Relaxed structures: amorphous C32Si29N26H13 at 2.337 g/cm³

A learned potential made each cell by melting and quenching, and DFT then relaxed it at 0 K.

A cell of the glass, at a fixed density (C35H14N28Si32), relaxed in r2SCAN+rVV10:
109
Lattice="10.7027 0 0 0 10.7027 0 0 0 10.7027" pbc="T T T"
C 5.12 2.7 0.185
C 4.384 3.865 0.222
Si 6.062 6.294 0.523
C 0.906 6.84 0.544
C 1.767 7.865 0.48
Si 2.548 3.977 0.645
C 6.858 0.652 0.814
Si 5.038 0.847 0.995
N 1.832 2.382 1.009
C 8.868 5.574 1.126
C 10.206 4.975 1.411
H 2.371 8.097 1.362
C 7.55 5.492 1.479
N 9.14 2.062 1.598
H 2.849 6.038 1.747
C 0.694 5.984 1.834
C 2.156 5.237 2.064
H 9.395 7.946 2.099
H 2.346 10.468 2.056
Si 10.058 3.313 2.349
H 0.686 0.191 2.4
Si 7.662 1.499 2.368
Si 2.061 2.054 2.733
C 1.705 0.211 2.823
N 4.913 0.531 2.845
N 6.534 2.823 2.914
Si 5.526 6.899 2.909
C 10.12 7.997 2.914
C 0.376 7.028 2.966
Si 7.3 4.452 3.086
H 4.757 8.537 3.074
N 3.547 2.854 3.32
N 0.708 2.928 3.446
Si 3.253 4.597 3.539
Si 5.112 2.077 3.645
C 8.948 3.894 3.636
N 4.768 5.526 3.67
C 9.985 9.228 3.742
C 8.934 10.073 3.725
C 7.992 0.293 3.826
H 1.112 7.053 3.771
Si 4.619 9.878 3.965
H 7.513 7.864 4.126
C 1.75 10.067 4.055
C 6.733 7.122 4.36
C 7.408 5.783 4.488
C 2.915 9.675 4.611
C 0.422 9.668 4.683
C 9.332 4.477 4.825
Si 0.126 3.493 4.953
N 3.114 4.799 5.25
N 5.627 1.661 5.308
C 8.455 5.549 5.35
N 5.781 9.587 5.284
H 0.055 10.533 5.252
Si 6.835 0.306 5.387
H 0.6 8.872 5.418
Si 4.707 5.446 5.499
H 2.863 9.033 5.495
Si 6.023 7.927 5.945
N 1.1 3.254 6.279
N 4.601 6.95 6.393
N 5.681 4.324 6.456
Si 5.282 2.634 6.733
Si 2.503 4.158 6.666
C 7.925 0.088 6.98
Si 8.491 6.371 7.018
H 8.036 9.697 6.952
N 9.777 1.721 7.123
N 3.575 2.84 7.223
N 7.297 7.677 7.161
C 9.233 0.612 7.472
N 10.082 6.78 7.584
Si 0.373 2.677 7.747
N 2.159 5.595 7.671
Si 3.7 6.634 8.011
N 6.021 1.858 8.13
C 3.078 2.056 8.227
Si 6.155 4.817 8.163
N 7.867 5.307 8.245
Si 0.556 5.651 8.333
N 10.445 4.126 8.411
Si 6.757 0.373 8.508
N 5.941 9.588 8.56
H 3.834 1.431 8.702
C 1.795 2.026 8.715
N 3.424 8.169 8.85
Si 7.152 8.348 8.821
N 0.554 9.112 8.835
C 4.764 5.59 8.952
Si 10.119 7.809 8.966
Si 9.958 10.269 8.996
Si 8.961 4.405 9.243
N 8.785 8.884 9.204
Si 6.421 2.986 9.485
Si 2.049 8.886 9.671
Si 4.839 8.86 9.69
N 8.221 2.973 9.769
N 10.461 0.811 10.146
H 1.909 4.514 10.135
C 0.035 6.465 10.111
N 6.191 7.758 10.203
C 7.526 0.595 10.317
Si 1.502 1.267 10.355
C 4.944 5.153 10.364
C 2.683 10.475 10.37
Si 9.003 1.657 10.617
C 9.695 5.47 10.629
C 4.01 10.313 10.693

A cell of the glass, at a fixed density (C34H14N28Si31), relaxed in r2SCAN+rVV10:
107
Lattice="10.6192 0 0 0 10.6192 0 0 0 10.6192" pbc="T T T"
C 4.507 1.131 0.063
C 2.1 9.405 0.082
H 0.066 4.31 0.263
Si 8.043 3.719 0.436
N 10.075 7.007 0.478
Si 9.337 8.698 0.459
C 4.386 9.099 0.493
N 6.761 2.56 0.852
C 9.536 2.695 0.943
C 0.001 3.528 1.024
Si 4.687 5.357 1.019
C 4.031 10.515 0.985
Si 7.527 0.964 1.129
N 3.99 3.807 1.136
C 2.493 10.408 1.073
Si 5.043 2.498 1.228
H 4.75 8.459 1.311
C 7.635 5.206 1.487
N 3.012 6.041 1.452
N 8.14 8.027 1.619
C 9.271 1.433 1.74
Si 9.008 6.543 1.763
C 6.36 5.525 1.916
Si 10.351 10.449 1.861
C 1.653 0.104 2.117
Si 2.623 4.47 2.098
C 0.915 3.636 2.154
N 6.584 10.516 2.212
Si 4.929 0.252 2.588
Si 7.172 8.945 2.679
N 4.718 1.946 2.859
C 0.365 3.223 3.336
C 10.195 6.761 3.276
N 5.916 7.94 3.319
C 9.63 9.797 3.446
Si 9.398 2.182 3.503
Si 6.349 6.281 3.628
Si 2.472 0.168 3.84
N 3.105 4.366 3.783
N 8.008 2.911 3.937
C 8.478 9.255 3.896
N 4.101 10.065 3.856
C 0.516 7.195 3.977
Si 3.837 2.761 4.113
N 7.831 5.756 4.395
Si 4.752 8.564 4.437
N 2.486 1.762 4.577
N 3.345 7.482 4.587
Si 3.503 5.745 4.85
N 10.317 1.302 4.857
Si 0.918 2.504 4.913
C 5.26 5.438 4.853
N 1.558 9.774 4.865
Si 10.504 10.219 4.95
Si 7.59 4.055 5.024
Si 8.988 6.794 4.971
Si 1.807 8.102 5.066
C 5.737 4.241 5.304
C 8.472 8.642 5.256
C 4.869 3.05 5.694
H 5.537 2.19 5.812
C 5.86 8.721 5.945
N 9.716 9.057 6.004
C 7.221 8.749 6.097
N 2.629 5.5 6.342
N 9.846 6.32 6.343
N 0.696 3.522 6.439
N 8.338 3.957 6.606
Si 2.296 3.939 6.713
N 1.503 7.86 6.737
C 3.815 2.909 6.813
H 5.396 0.655 6.873
H 3.165 10.009 6.933
Si 9.85 4.696 6.993
Si 10.42 7.872 7.095
H 7.569 8.813 7.126
C 3.799 1.835 7.65
Si 2.481 6.742 7.585
Si 5.005 8.584 7.583
C 4.721 0.675 7.733
N 4.121 7.105 7.743
C 3.873 10.03 7.775
Si 7.405 3.733 8.071
H 7.714 1.533 8.186
N 5.987 4.72 8.229
H 2.929 1.738 8.302
H 5.183 4.086 8.278
N 6.913 2.12 8.439
Si 5.383 6.283 8.653
C 6.308 7.876 8.681
N 10.162 7.915 8.713
H 3.267 9.973 8.679
C 9.731 4.976 8.877
N 1.803 6.27 9.17
Si 5.866 0.928 9.273
C 8.62 4.307 9.338
C 7.428 8.139 9.358
Si 0.015 6.524 9.523
H 7.988 7.259 9.67
C 7.942 9.372 9.96
N 4.567 6.072 10.122
C 7.307 10.573 10.117
H 3.61 1.525 10.188
Si 2.968 6.698 10.427
H 5.189 9.081 10.37
H 1.087 9.237 10.36
C 3.107 8.521 10.572

A cell of the glass, at a fixed density (C35H14N28Si31), relaxed in r2SCAN+rVV10:
108
Lattice="10.6443 0 0 0 10.6443 0 0 0 10.6443" pbc="T T T"
C 6.569 0.74 0.01
C 4.169 0.246 0.12
N 1.709 3.198 0.071
C 8.327 5.565 0.079
C 2.072 6.106 0.207
Si 5.312 4.488 0.291
C 1.947 10.054 0.387
H 2.623 6.811 0.835
H 5.184 8.846 0.893
N 10.27 1.832 1.168
Si 1.695 4.534 1.231
H 4.634 7.232 1.237
N 10.225 7.181 1.258
C 6.526 1.082 1.394
C 4.115 0.593 1.498
Si 9.966 0.186 1.57
Si 9.395 5.734 1.586
C 4.925 8.178 1.717
C 1.909 10.345 1.745
N 10.627 4.478 1.792
N 5.66 4.707 1.929
C 5.31 1.016 2.089
H 6.98 7.561 2.088
C 2.944 0.46 2.305
H 4.053 8.557 2.255
Si 10.049 2.972 2.519
C 0.716 9.905 2.486
N 2.748 4.568 2.604
C 6.09 7.921 2.596
Si 0.282 8.081 2.578
N 8.279 3.117 2.701
Si 7.682 1.472 2.796
N 8.857 0.264 2.858
N 8.291 5.765 2.891
Si 7.139 4.446 2.961
N 1.614 7.271 3.043
Si 4.399 4.813 3.312
C 5.315 1.268 3.54
C 2.911 1.029 3.628
N 9.497 8.305 3.579
Si 2.023 5.849 3.68
C 6.079 8.007 3.931
N 0.198 2.488 3.993
Si 8.708 6.942 4.121
C 0.639 10.174 4.058
C 4.08 1.404 4.201
C 6.516 1.388 4.178
Si 9.448 9.945 4.196
C 5.92 4.477 4.392
H 5.179 8.407 4.408
N 3.584 5.867 4.465
Si 1.389 1.163 4.692
C 7.123 7.453 4.873
C 0.501 5.332 4.966
C 9.753 5.723 5.089
H 4.064 1.779 5.218
Si 0.532 3.51 5.355
C 6.569 1.671 5.647
Si 6.343 5.942 5.55
N 2.038 2.866 5.714
H 7.284 8.116 5.73
Si 1.271 9.239 5.682
N 8.785 10.334 5.682
Si 6.077 3.461 5.939
Si 3.601 6.564 6.037
N 2.436 7.873 5.952
H 5.755 1.124 6.171
N 1.462 0.253 6.318
Si 1.202 6.641 6.292
Si 8.045 0.894 6.424
N 0.052 7.992 6.423
N 9.861 3.292 6.611
Si 8.973 4.827 6.586
N 5.162 6.495 6.728
C 7.185 4.735 6.761
Si 2.968 3.572 6.962
N 4.745 3.788 7.048
C 2.439 5.468 7.146
Si 5.664 5.145 7.776
Si 9.775 7.609 7.77
Si 1.758 0.81 7.946
N 9.543 5.898 7.867
N 8.15 8.424 7.991
N 8.348 1.301 8.087
Si 9.769 2.383 8.087
N 2.756 2.325 8.195
H 2.662 5.863 8.15
H 3.727 10.154 8.155
C 7.658 9.342 8.533
C 2.806 10.225 8.746
N 0.359 1.418 8.838
H 5.331 0.136 8.991
C 10.526 8.18 9.317
N 9.778 3.481 9.422
Si 7.996 0.325 9.53
Si 9.677 5.175 9.457
C 5.987 5.463 9.573
Si 3.039 2.806 9.766
C 9.958 9.178 9.932
H 2.667 5.83 9.978
C 5.364 0.38 10.051
C 7.207 5.623 10.12
C 2.976 10.375 10.138
Si 0.231 2.422 10.303
N 4.396 3.299 10.427
Si 0.409 6.788 10.448
C 9.33 10.15 10.535
H 1.165 9.456 10.614

A cell of the glass, at a fixed density (C34H14N28Si31), relaxed in r2SCAN+rVV10:
107
Lattice="10.6192 0 0 0 10.6192 0 0 0 10.6192" pbc="T T T"
C 0.374 6.863 0.026
H 10.534 8.917 0.115
H 7.825 4.435 0.167
N 1.05 3.918 0.358
Si 9.083 6.533 0.477
N 2.015 1.086 0.67
C 3.989 9.418 0.893
C 7.818 5.124 1.027
Si 5.415 0.018 1.09
H 0.599 3.987 1.267
Si 5.955 5.839 1.25
Si 5.799 2.912 1.364
Si 7.194 8.302 1.645
N 8.837 7.74 1.754
N 4.99 1.516 1.913
N 5.106 4.442 1.943
N 6.762 9.929 1.955
C 7.491 2.889 2.107
C 7.967 4.233 2.26
N 6.134 7.108 2.417
H 9.817 0.267 2.571
Si 1.498 1.387 2.669
Si 3.157 9.35 2.687
C 7.887 1.882 2.97
C 1.393 5.634 3.126
N 2.652 5.745 3.22
N 1.67 8.453 3.177
C 0.111 5.752 3.28
Si 9.315 7.067 3.27
Si 7.088 0.233 3.391
C 10.485 0.431 3.43
Si 4.231 4.581 3.416
Si 4.375 1.392 3.524
C 2.847 0.369 3.564
C 8.168 4.578 3.617
N 4.106 8.446 3.835
C 8.826 2.242 4.025
H 10.412 5.014 4.04
N 3.913 3.023 4.099
Si 2.758 7.425 4.147
Si 0.441 9.349 4.119
N 5.534 0.303 4.219
C 8.02 5.963 4.156
Si 6.245 6.815 4.209
H 8.041 10.156 4.25
C 9.875 1.393 4.394
N 9.697 8.32 4.391
C 8.496 3.571 4.573
N 4.796 5.679 4.626
Si 5.106 9.381 4.968
H 6.554 2.341 5.134
Si 2.432 2.931 5.154
H 10.391 1.564 5.338
C 6.426 8.253 5.353
C 8.536 6.149 5.525
Si 2.58 10.604 5.456
N 1.234 9.518 5.681
N 2.503 7.026 5.809
Si 8.985 7.883 5.934
H 7.145 0.91 6.023
C 8.428 3.834 5.999
C 6.813 1.947 6.106
Si 3.697 5.714 6.098
N 2.532 1.526 6.228
N 3.97 9.855 6.232
N 2.598 4.279 6.351
C 8.789 5.188 6.456
N 7.431 8.543 6.461
H 5.896 1.912 6.694
Si 1.327 8.074 6.737
C 7.823 2.809 6.769
N 10.305 7.55 7.045
H 5.644 4.976 7.199
H 5.482 6.695 7.408
C 4.926 5.758 7.494
H 4.327 2.599 7.728
Si 3.09 1.798 7.87
Si 1.796 4.28 7.928
Si 9.667 6.1 7.9
Si 3.812 9.502 7.887
C 8.198 2.516 8.074
Si 6.893 9.061 8.085
C 2.172 8.683 8.306
C 6.974 0.246 8.538
H 8.944 3.165 8.524
N 0.293 5.035 8.454
N 5.152 8.714 8.608
C 8.047 1.24 8.688
N 1.873 2.666 8.691
N 3.688 0.413 8.913
N 2.649 5.295 9.09
Si 4.339 5.388 9.225
C 8.559 6.868 9.337
C 7.607 7.855 9.361
Si 5.568 0.808 9.52
C 9.185 1.109 9.523
C 5.026 3.719 9.592
C 1.734 8.877 9.6
Si 1.164 5.351 9.989
C 10.197 1.52 10.084
C 5.572 2.683 10.088
Si 1.188 2.307 10.306
Si 5.1 8.128 10.277
C 0.632 8.181 10.341
N 4.898 6.405 10.523
Si 2.726 10.358 10.457
N 6.837 8.176 10.576

A cell of the glass, at a fixed density (C34H14N28Si31), relaxed in r2SCAN+rVV10:
107
Lattice="10.6192 0 0 0 10.6192 0 0 0 10.6192" pbc="T T T"
H 5.109 0.799 0.104
Si 5.056 3.39 0.077
C 9.828 6.235 0.186
C 9.937 1.849 0.285
C 0.686 2.096 0.286
C 6.542 4.55 0.26
C 6.118 7.782 0.349
H 3.704 8.781 0.267
C 5.721 1.665 0.35
C 6.492 9.109 0.497
C 2.802 8.253 0.63
Si 2.401 4.218 0.653
C 6.99 1.578 0.867
Si 7.741 3.268 0.977
C 1.779 9.213 1.008
C 7.938 0.465 1.108
C 9.387 0.768 1.139
H 1.253 1.601 1.076
C 7.582 9.715 1.167
N 9.791 5.839 1.29
Si 6.143 6.227 1.323
C 0.816 9.91 1.336
N 3.899 3.702 1.371
H 8.346 9.048 1.566
N 1.277 4.449 1.949
C 10.287 10.511 1.865
N 4.563 6.142 2.175
Si 3.41 7.458 2.3
N 8.62 3.742 2.401
Si 10.2 4.453 2.416
Si 4.455 4.523 2.845
C 7.135 6.309 2.936
H 5.058 0.621 2.978
N 2.028 6.871 3.176
N 4.043 8.788 3.26
Si 1.735 5.196 3.479
H 9.83 1.96 3.563
N 5.939 3.851 3.615
Si 7.58 4.61 3.571
N 9.957 7.278 3.839
C 7.014 7.408 3.771
Si 10.297 10.431 3.754
C 4.709 1.134 3.88
N 3.231 4.531 4.096
N 10.462 1.508 4.239
C 0.102 4.521 4.222
Si 0.916 7.719 4.21
N 1.15 9.463 4.161
Si 5.436 8.358 4.297
Si 2.884 9.664 4.272
C 3.565 0.732 4.486
N 8.763 9.86 4.46
Si 8.665 8.057 4.594
Si 5.745 2.442 4.679
C 9.703 5.153 5.118
C 8.366 4.628 5.179
Si 0.293 2.808 5.281
N 7.212 1.822 5.446
N 6.221 9.475 5.487
Si 7.579 10.612 5.56
Si 3.167 4.036 5.733
N 1.304 6.986 5.798
C 4.305 7.758 5.835
N 3.313 8.976 5.841
N 1.946 2.774 5.881
Si 3.198 1.577 6.076
N 4.53 2.892 6.083
Si 8.067 3.234 6.326
Si 10.324 6.469 6.31
N 9.157 7.764 6.266
Si 2.864 6.872 6.646
H 0.377 9.39 6.596
N 9.829 2.995 6.688
Si 5.69 8.476 6.874
N 3.095 5.17 7.026
N 8.091 10.247 7.186
Si 2.757 9.453 7.446
C 0.917 9.698 7.488
C 3.674 0.512 7.556
Si 8.529 8.612 7.603
N 6.924 3.453 7.722
H 8.432 0.352 7.811
Si 5.33 2.782 7.763
C 7.008 7.454 7.791
N 10.423 5.751 7.902
C 4.856 0.977 8.038
Si 10.377 3.923 8.086
H 5.219 9.214 8.054
N 2.891 7.797 8.193
C 7.113 6.311 8.39
Si 2.955 4.484 8.643
H 5.452 0.36 8.709
C 0.343 9.485 8.689
C 1.369 3.52 8.86
N 4.41 3.579 9.018
C 9.761 8.617 8.982
Si 7.375 4.651 9.079
Si 10.587 6.903 9.22
C 9.053 3.778 9.335
H 0.887 9.766 9.592
Si 2.292 7.155 9.747
N 2.805 5.519 10.05
H 9.305 8.87 9.95
H 5.437 7.636 10.123
C 1.458 3.033 10.158
C 9.042 2.896 10.374
H 5.942 9.789 10.467

A cell of the glass, at a fixed density (C35H14N28Si32), relaxed in r2SCAN+rVV10:
109
Lattice="10.7027 0 0 0 10.7027 0 0 0 10.7027" pbc="T T T"
Si 7.368 9.523 0.098
H 1.196 2.718 0.236
C 9.655 5.926 0.163
Si 6.263 1.568 0.274
Si 2.341 8.144 0.271
H 0.494 10.522 0.269
Si 9.956 7.763 0.355
C 5.625 8.933 0.41
N 3.037 9.738 0.364
C 6.443 4.629 0.541
C 1.539 1.731 0.556
C 5.105 7.601 0.807
C 6.135 3.35 0.88
C 9.999 5.013 1.012
C 3.796 7.173 0.996
N 8.383 8.39 1.033
N 7.045 0.292 1.119
Si 2.771 4.487 1.142
N 0.837 8.116 1.266
C 2.605 1.672 1.431
Si 5.714 6.023 1.619
C 3.372 2.819 1.748
H 8.044 3.485 1.758
C 3.813 5.889 1.852
Si 3.101 10.633 1.875
C 10.512 4.37 2.045
Si 5.732 10.097 1.999
Si 5.027 2.94 2.318
C 1.241 4.585 2.276
H 9.857 7.11 2.658
Si 7.712 7.879 2.679
C 8.368 3.345 2.77
N 6.74 6.386 3.012
Si 1.153 8.556 3.026
C 9.657 3.756 3.073
N 1.934 10.153 3.14
N 6.614 9.165 3.299
C 9.388 7.768 3.42
C 1.632 4.796 3.565
Si 3.083 6.043 3.581
C 6.052 2.703 3.789
C 7.517 2.869 3.768
N 2.209 7.532 4.011
C 10.256 8.567 4.088
C 10.159 3.564 4.358
C 0.732 4.323 4.703
N 4.433 5.818 4.666
Si 6.145 6.067 4.656
Si 1.902 0.218 4.787
N 2.591 1.825 4.862
C 8.067 2.505 5.013
Si 6.366 9.048 4.994
H 5.343 0.33 5.084
C 5.691 2.365 5.097
C 9.436 2.745 5.279
H 0.469 5.154 5.387
N 0.277 0.218 5.564
N 6.398 7.526 5.619
Si 1.803 3.223 5.674
Si 2.162 8.139 5.685
N 2.885 9.764 5.741
Si 3.987 2.351 5.781
Si 10.233 9.339 5.844
C 6.901 2.062 5.93
N 6.751 5.141 6.049
C 5.757 10.482 5.958
N 3.29 3.921 6.191
Si 3.897 5.589 6.315
Si 10.322 1.622 6.462
C 6.797 0.718 6.606
N 0.689 8.303 6.648
N 2.979 7.044 6.65
N 8.855 9.348 6.884
Si 4.118 10.231 6.892
N 1.029 2.449 6.992
Si 6.804 3.704 7.035
Si 6.61 6.571 7.154
N 3.763 1.264 7.26
Si 8.096 0.041 7.688
N 9.302 1.262 7.797
H 8.051 3.779 7.827
H 10.143 5.452 7.837
C 4.881 6.083 7.871
Si 2.078 1.751 8.143
N 5.425 3.604 8.177
C 0.446 5.751 8.157
N 7.781 7 8.209
Si 3.633 7.538 8.2
Si 0.74 7.556 8.296
N 4.202 9.232 8.328
Si 8.652 8.385 8.384
H 0.703 10.35 8.637
H 9.814 1.279 8.675
Si 4.561 2.167 8.658
C 1.214 4.803 8.707
H 0.712 3.833 8.792
C 4.784 4.864 8.793
C 1.165 0.512 9.107
N 3.016 2.78 9.089
N 7.893 9.787 9.179
N 2.222 7.641 9.282
N 10.156 8.189 9.327
Si 2.898 4.448 9.465
H 5.32 5.068 9.728
C 5.176 0.931 9.774
H 9.281 5.677 9.87
Si 4.487 9.941 9.98
H 7.113 4.857 10.411
C 1.025 0.624 10.454
